Relaxed structures from a DFT study of O on C's site at the 90° Shockley partial in C (Fd-3m)

They can include metastable forms and reference structures, such as a clean host or a free molecule. Learned potentials proposed many of the starting structures, and made any amorphous part.

The defect in the dipole's cell (C575O, charge -1, net moment 1 μB), relaxed in r2SCAN:
576
Lattice="12.3639 -12.4029 0.0097 13.8274 12.4029 -0.0127 0 0 10.0687" pbc="T T T"
C 12.924 -10.568 0.015
C 14.335 -10.035 0.016
C 9.909 -8.526 0.013
C 14.277 -8.491 0.012
C 11.361 -7.993 0.013
C 15.701 -7.957 0.008
C 6.917 -6.47 0.013
C 11.339 -6.441 0.01
C 15.689 -6.43 0.007
C 8.392 -5.932 0.005
C 12.798 -5.924 0.01
C 12.819 -4.379 0.01
C 17.15 -4.4 0.006
C 5.401 -3.852 0.004
C 14.285 -3.87 0.008
C 18.596 -3.91 0.015
C 9.896 -3.844 0.007
C 18.64 -2.379 0.03
C 9.959 -2.289 0.009
C 14.354 -2.328 0.01
C 2.361 -1.815 0.014
C 11.477 -1.79 0.009
C 15.822 -1.827 0.007
C 15.946 -0.278 0.013
C 2.197 -0.247 0.031
C 11.627 -0.244 0.019
C 0.709 0.264 0.014
C 4.98 0.318 0.045
C 13.111 0.26 0.009
C 17.663 1.737 0.004
C 13.251 1.806 0.009
C 22.37 1.758 0.01
C 4.833 1.895 0.006
C 8.997 1.931 0.017
C 19.237 2.22 0.048
C 14.741 2.313 0.008
C 23.808 2.327 0.007
C 10.43 2.378 0.006
C 19.258 3.803 0.021
C 10.485 3.903 0.002
C 14.815 3.858 0.006
C 20.751 4.341 0.008
C 11.933 4.396 0.001
C 16.3 4.362 0.007
C 11.955 5.928 -0.002
C 16.318 5.918 0.003
C 9.078 6.446 -0.002
C 13.401 6.44 -0.002
C 17.789 6.437 0.004
C 9.073 7.961 0.005
C 13.384 7.982 -0.006
C 17.768 8.005 -0.002
C 14.822 8.504 -0.004
C 14.758 10.052 -0.005
C 20.076 -1.909 0.103
C 8.774 0.448 0.174
C 20.403 -0.426 0.461
C 7.272 0.459 0.842
C 21.925 -0.447 1.127
C 6.945 1.946 1.138
C 7.661 -3.817 1.235
C 7.673 -2.234 1.204
C 24.751 0.243 1.246
C 8.326 2.477 1.247
C 5.481 4.462 1.228
C 12.594 10.032 1.246
C 10.753 -10.588 1.269
C 12.177 -10.051 1.272
C 12.108 -8.505 1.27
C 16.425 -8.467 1.26
C 9.146 -8.03 1.271
C 13.544 -7.98 1.27
C 9.127 -6.453 1.267
C 13.525 -6.438 1.268
C 17.842 -6.435 1.251
C 19.285 -5.951 1.259
C 6.178 -5.944 1.271
C 10.601 -5.927 1.269
C 14.971 -5.922 1.266
C 19.292 -4.452 1.268
C 6.169 -4.351 1.26
C 10.617 -4.367 1.268
C 14.992 -4.388 1.266
C 20.724 -3.965 1.297
C 12.101 -3.86 1.269
C 16.443 -3.889 1.264
C 20.724 -2.472 1.327
C 16.501 -2.353 1.265
C 3.131 -2.323 1.274
C 12.169 -2.314 1.272
C 17.95 -1.874 1.271
C 22.126 -1.945 1.258
C 4.59 -1.762 1.283
C 13.657 -1.807 1.269
C 9.262 -1.741 1.251
C 13.781 -0.26 1.272
C 18.065 -0.315 1.252
C 4.437 -0.199 1.342
C 9.514 -0.19 1.313
C 15.26 0.242 1.264
C 2.893 0.293 1.303
C 10.971 0.282 1.286
C 19.886 1.696 1.344
C 11.1 1.832 1.27
C 15.433 1.786 1.268
C 2.713 1.856 1.268
C 21.536 2.214 1.272
C 12.564 2.33 1.268
C 16.963 2.282 1.27
C 4.1 2.405 1.258
C 17.024 3.836 1.269
C 21.491 3.812 1.264
C 12.635 3.872 1.263
C 8.346 3.963 1.254
C 18.524 4.335 1.278
C 9.785 4.428 1.257
C 14.102 4.379 1.263
C 9.8 5.94 1.258
C 14.125 5.924 1.259
C 18.531 5.919 1.266
C 11.238 6.441 1.255
C 15.586 6.44 1.26
C 11.226 7.966 1.252
C 15.567 7.993 1.257
C 12.651 8.492 1.251
C 17.021 8.525 1.258
C 14.005 10.566 1.251
C 13.86 12.138 1.252
C 19.526 0.158 1.483
C 7.37 -0.158 2.317
C 22.528 0.192 2.436
C 6.205 2.472 2.434
C 12.928 -10.568 2.531
C 14.337 -10.034 2.534
C 9.907 -8.53 2.527
C 14.277 -8.493 2.528
C 11.36 -7.996 2.528
C 15.7 -7.966 2.524
C 6.917 -6.469 2.529
C 11.338 -6.443 2.527
C 15.687 -6.44 2.523
C 8.39 -5.928 2.522
C 12.798 -5.926 2.527
C 17.123 -5.936 2.516
C 12.818 -4.38 2.527
C 17.137 -4.425 2.52
C 8.395 -4.342 2.513
C 18.576 -3.96 2.52
C 14.284 -3.872 2.525
C 5.433 -3.822 2.524
C 9.89 -3.838 2.527
C 18.592 -2.475 2.53
C 22.835 -2.413 2.515
C 9.942 -2.279 2.533
C 14.351 -2.33 2.525
C 5.391 -2.222 2.515
C 2.354 -1.818 2.527
C 11.468 -1.786 2.535
C 15.814 -1.832 2.522
C 7.02 -1.699 2.451
C 15.932 -0.283 2.518
C 24.056 -0.293 2.481
C 2.192 -0.246 2.537
C 17.393 0.187 2.494
C 0.716 0.264 2.52
C 13.107 0.261 2.54
C 17.648 1.739 2.548
C 13.251 1.807 2.53
C 22.347 1.757 2.499
C 4.808 1.943 2.525
C 8.965 1.88 2.516
C 14.741 2.314 2.527
C 23.802 2.319 2.51
C 10.415 2.354 2.524
C 10.477 3.891 2.518
C 14.815 3.86 2.524
C 6.202 3.968 2.47
C 20.754 4.343 2.527
C 11.93 4.389 2.519
C 16.302 4.365 2.525
C 7.632 4.456 2.505
C 11.954 5.922 2.515
C 16.32 5.924 2.52
C 7.639 5.955 2.513
C 9.084 6.435 2.52
C 13.4 6.437 2.516
C 17.796 6.446 2.522
C 9.083 7.938 2.527
C 13.384 7.979 2.512
C 17.779 8.023 2.516
C 10.506 8.463 2.514
C 14.821 8.502 2.513
C 14.756 10.049 2.51
C 11.859 10.544 2.501
C 19.977 -1.95 2.619
C 11.616 -0.242 2.552
C 8.821 0.318 2.554
C 19.246 2.234 2.587
C 19.259 3.811 2.555
C 5.029 0.446 2.697
C 19.648 -0.462 2.91
C 6.52 0.454 3.376
C 18.139 -0.448 3.626
C 21.971 -0.322 3.708
C 6.848 1.934 3.67
C 10.745 -10.591 3.782
C 12.173 -10.054 3.787
C 12.105 -8.507 3.787
C 16.423 -8.463 3.787
C 9.158 -8.013 3.787
C 13.542 -7.982 3.787
C 9.135 -6.447 3.783
C 13.523 -6.441 3.786
C 17.844 -6.437 3.771
C 6.177 -5.945 3.788
C 10.605 -5.924 3.785
C 14.968 -5.926 3.783
C 19.285 -5.949 3.781
C 6.169 -4.354 3.781
C 10.62 -4.366 3.784
C 14.989 -4.395 3.783
C 19.293 -4.447 3.785
C 20.731 -3.967 3.794
C 12.104 -3.86 3.785
C 16.435 -3.902 3.78
C 7.657 -3.818 3.771
C 20.724 -2.466 3.812
C 16.488 -2.377 3.781
C 3.121 -2.332 3.781
C 12.174 -2.315 3.788
C 7.665 -2.231 3.753
C 17.923 -1.932 3.764
C 22.101 -1.901 3.757
C 4.558 -1.764 3.779
C 13.663 -1.807 3.786
C 9.223 -1.741 3.811
C 13.797 -0.261 3.791
C 4.287 -0.192 3.841
C 15.282 0.242 3.781
C 24.746 0.244 3.751
C 2.842 0.286 3.806
C 10.92 0.289 3.822
C 20.131 1.717 3.843
C 11.09 1.833 3.79
C 15.437 1.788 3.787
C 2.708 1.86 3.786
C 12.562 2.328 3.785
C 16.957 2.285 3.787
C 21.587 2.286 3.788
C 4.1 2.42 3.786
C 8.29 2.396 3.758
C 17.024 3.839 3.786
C 21.524 3.842 3.781
C 8.329 3.924 3.764
C 12.635 3.871 3.781
C 18.523 4.342 3.796
C 9.776 4.406 3.774
C 14.102 4.378 3.781
C 5.484 4.457 3.75
C 9.796 5.922 3.774
C 14.125 5.923 3.777
C 18.53 5.922 3.785
C 11.238 6.431 3.772
C 15.585 6.438 3.778
C 11.229 7.956 3.768
C 15.565 7.99 3.773
C 12.653 8.489 3.768
C 17.017 8.52 3.773
C 12.598 10.033 3.763
C 14.01 10.566 3.767
C 13.865 12.137 3.76
C 9.367 -0.194 3.86
C 20.518 0.166 3.915
C 6.428 -0.177 4.831
C 9.909 -8.527 5.047
C 14.277 -8.492 5.047
C 11.361 -7.994 5.047
C 15.7 -7.959 5.043
C 6.918 -6.47 5.048
C 11.339 -6.441 5.045
C 15.688 -6.432 5.042
C 8.392 -5.932 5.039
C 12.798 -5.924 5.045
C 17.129 -5.926 5.034
C 8.399 -4.352 5.029
C 12.819 -4.379 5.045
C 17.147 -4.407 5.039
C 5.401 -3.851 5.039
C 14.286 -3.87 5.043
C 18.594 -3.925 5.043
C 9.896 -3.844 5.042
C 18.632 -2.401 5.045
C 22.833 -2.423 5.016
C 5.343 -2.294 5.029
C 9.959 -2.289 5.045
C 14.356 -2.327 5.044
C 2.361 -1.815 5.05
C 11.477 -1.79 5.045
C 15.828 -1.831 5.037
C 6.796 -1.725 4.963
C 15.991 -0.289 5.014
C 24.093 -0.289 5.007
C 17.535 0.19 4.982
C 22.648 0.186 4.962
C 13.115 0.26 5.046
C 17.691 1.733 5.02
C 13.253 1.806 5.045
C 22.372 1.755 5.035
C 4.833 1.894 5.041
C 14.744 2.312 5.044
C 23.808 2.326 5.037
C 10.429 2.377 5.042
C 6.207 2.452 4.967
C 10.486 3.902 5.038
C 14.816 3.857 5.041
C 6.197 3.958 4.999
C 20.755 4.341 5.041
C 7.63 4.446 5.021
C 11.933 4.395 5.037
C 16.302 4.361 5.043
C 7.638 5.949 5.026
C 11.956 5.926 5.034
C 16.319 5.918 5.039
C 9.084 6.43 5.032
C 13.401 6.44 5.034
C 17.789 6.438 5.04
C 9.083 7.932 5.034
C 13.385 7.981 5.03
C 17.768 8.006 5.034
C 10.507 8.459 5.019
C 14.823 8.505 5.032
C 14.758 10.052 5.031
C 11.861 10.541 5.014
C 12.923 -10.569 5.05
C 14.335 -10.036 5.051
C 20.083 -1.959 5.085
C 2.196 -0.247 5.068
C 11.628 -0.244 5.056
C 0.708 0.264 5.05
C 4.98 0.317 5.08
C 8.996 1.931 5.052
C 19.261 2.209 5.066
C 19.268 3.801 5.052
C 8.774 0.448 5.21
C 20.4 -0.474 5.278
C 7.272 0.459 5.877
C 21.906 -0.447 6.091
C 7.673 -2.235 6.239
C 6.945 1.946 6.173
C 10.746 -10.589 6.304
C 12.173 -10.052 6.307
C 12.106 -8.506 6.305
C 16.425 -8.466 6.295
C 9.145 -8.033 6.305
C 13.543 -7.98 6.304
C 9.127 -6.455 6.301
C 13.525 -6.438 6.303
C 17.842 -6.434 6.287
C 6.179 -5.946 6.306
C 10.601 -5.928 6.304
C 14.972 -5.921 6.301
C 19.283 -5.95 6.296
C 6.169 -4.352 6.295
C 10.617 -4.367 6.303
C 14.995 -4.386 6.301
C 19.292 -4.449 6.302
C 20.733 -3.988 6.31
C 12.103 -3.86 6.304
C 16.448 -3.885 6.298
C 7.661 -3.817 6.27
C 20.738 -2.515 6.316
C 3.131 -2.323 6.309
C 12.173 -2.313 6.306
C 16.509 -2.349 6.297
C 17.96 -1.871 6.296
C 22.122 -1.943 6.267
C 4.59 -1.762 6.318
C 13.666 -1.806 6.303
C 9.263 -1.741 6.286
C 13.801 -0.263 6.299
C 18.114 -0.329 6.279
C 9.515 -0.19 6.348
C 19.578 0.084 6.319
C 15.304 0.241 6.29
C 24.734 0.244 6.282
C 2.892 0.293 6.338
C 10.972 0.282 6.321
C 11.101 1.832 6.305
C 15.451 1.782 6.298
C 2.712 1.856 6.303
C 21.535 2.204 6.302
C 12.566 2.329 6.303
C 16.981 2.269 6.302
C 4.1 2.405 6.293
C 8.326 2.477 6.282
C 17.033 3.827 6.3
C 21.49 3.807 6.296
C 12.636 3.871 6.298
C 8.346 3.963 6.29
C 18.531 4.324 6.312
C 9.785 4.427 6.294
C 14.103 4.378 6.298
C 5.481 4.463 6.264
C 9.8 5.937 6.295
C 14.126 5.924 6.294
C 18.534 5.915 6.301
C 11.237 6.441 6.292
C 15.587 6.439 6.295
C 11.225 7.968 6.288
C 15.567 7.993 6.292
C 12.65 8.493 6.287
C 17.021 8.525 6.293
C 12.591 10.034 6.281
C 14.002 10.567 6.286
C 13.852 12.137 6.289
C 4.436 -0.199 6.378
C 19.917 1.655 6.358
O 20.057 -0.575 7.439
C 7.37 -0.158 7.351
C 8.394 -4.343 7.547
C 22.822 -2.395 7.55
C 5.391 -2.222 7.55
C 20.018 -1.961 7.54
C 7.02 -1.7 7.486
C 24.028 -0.292 7.52
C 22.473 0.199 7.487
C 22.329 1.754 7.54
C 23.793 2.316 7.546
C 6.205 2.473 7.469
C 6.202 3.97 7.505
C 7.632 4.459 7.541
C 7.638 5.961 7.55
C 13.382 7.98 7.547
C 17.779 8.022 7.55
C 10.499 8.475 7.549
C 14.82 8.503 7.548
C 14.753 10.05 7.545
C 11.848 10.55 7.536
C 12.925 -10.568 7.565
C 14.336 -10.033 7.568
C 9.903 -8.532 7.563
C 14.277 -8.491 7.563
C 11.358 -7.997 7.562
C 15.702 -7.963 7.559
C 6.916 -6.474 7.563
C 11.338 -6.443 7.561
C 15.689 -6.435 7.558
C 8.39 -5.93 7.557
C 12.798 -5.925 7.561
C 17.128 -5.926 7.551
C 12.821 -4.379 7.561
C 17.144 -4.409 7.557
C 14.288 -3.869 7.56
C 18.582 -3.928 7.559
C 5.433 -3.823 7.558
C 9.89 -3.838 7.562
C 18.609 -2.418 7.561
C 9.943 -2.279 7.566
C 14.361 -2.326 7.56
C 2.352 -1.817 7.562
C 11.471 -1.786 7.569
C 15.833 -1.825 7.56
C 15.969 -0.279 7.552
C 2.189 -0.246 7.572
C 11.622 -0.243 7.583
C 17.472 0.191 7.579
C 0.71 0.264 7.555
C 8.821 0.318 7.588
C 13.118 0.261 7.569
C 17.674 1.728 7.583
C 13.257 1.806 7.561
C 4.808 1.944 7.559
C 8.965 1.88 7.551
C 19.245 2.18 7.618
C 14.749 2.31 7.558
C 10.415 2.355 7.559
C 19.266 3.786 7.585
C 10.477 3.893 7.554
C 14.819 3.857 7.556
C 20.753 4.333 7.561
C 11.93 4.39 7.554
C 16.306 4.36 7.557
C 11.953 5.924 7.551
C 16.322 5.921 7.553
C 9.082 6.442 7.558
C 13.4 6.438 7.551
C 17.797 6.443 7.555
C 9.079 7.949 7.562
C 5.03 0.446 7.732
C 6.52 0.455 8.41
C 6.849 1.935 8.704
C 10.739 -10.591 8.818
C 12.169 -10.054 8.822
C 12.104 -8.507 8.822
C 16.424 -8.46 8.821
C 9.155 -8.014 8.823
C 13.542 -7.982 8.821
C 9.134 -6.448 8.817
C 13.524 -6.44 8.82
C 17.845 -6.429 8.806
C 6.177 -5.948 8.821
C 10.604 -5.924 8.819
C 14.969 -5.923 8.817
C 19.286 -5.936 8.815
C 6.169 -4.356 8.814
C 10.62 -4.367 8.818
C 14.992 -4.391 8.819
C 19.291 -4.426 8.822
C 12.105 -3.86 8.819
C 16.441 -3.889 8.818
C 20.719 -3.929 8.828
C 7.657 -3.819 8.805
C 16.506 -2.366 8.822
C 20.712 -2.4 8.844
C 3.121 -2.332 8.814
C 12.176 -2.314 8.821
C 7.665 -2.232 8.787
C 17.958 -1.859 8.83
C 22.089 -1.875 8.806
C 4.558 -1.764 8.813
C 13.667 -1.806 8.819
C 9.224 -1.742 8.845
C 18.059 -0.383 8.833
C 13.801 -0.26 8.821
C 21.91 -0.307 8.802
C 15.286 0.244 8.816
C 24.732 0.245 8.788
C 2.842 0.287 8.84
C 11.092 1.832 8.823
C 15.44 1.787 8.819
C 2.708 1.86 8.82
C 12.564 2.327 8.817
C 16.96 2.282 8.823
C 21.577 2.285 8.83
C 4.1 2.422 8.82
C 8.29 2.397 8.792
C 17.024 3.835 8.819
C 21.52 3.838 8.817
C 8.329 3.927 8.799
C 12.635 3.871 8.813
C 18.524 4.332 8.827
C 9.775 4.411 8.809
C 14.103 4.377 8.813
C 5.485 4.462 8.784
C 9.793 5.931 8.811
C 14.125 5.923 8.81
C 18.532 5.916 8.816
C 11.235 6.436 8.807
C 15.586 6.437 8.81
C 11.223 7.963 8.803
C 15.565 7.99 8.806
C 12.649 8.493 8.803
C 17.017 8.52 8.807
C 12.591 10.036 8.798
C 14.005 10.567 8.801
C 13.858 12.138 8.793
C 4.287 -0.192 8.874
C 9.368 -0.194 8.893
C 10.923 0.289 8.854
C 20.113 1.675 8.932
C 20.525 0.264 9.258
C 6.428 -0.177 9.864
C 6.796 -1.726 9.997
C 17.453 0.193 10.049
C 22.645 0.187 10.03
C 6.207 2.453 10
C 6.198 3.96 10.033
C 17.131 -5.921 10.068
C 8.399 -4.352 10.063
C 22.825 -2.416 10.059
C 5.343 -2.294 10.062
C 24.091 -0.289 10.05
C 7.631 4.45 10.053
C 7.638 5.955 10.059
C 10.502 8.468 10.056
C 11.857 10.543 10.053
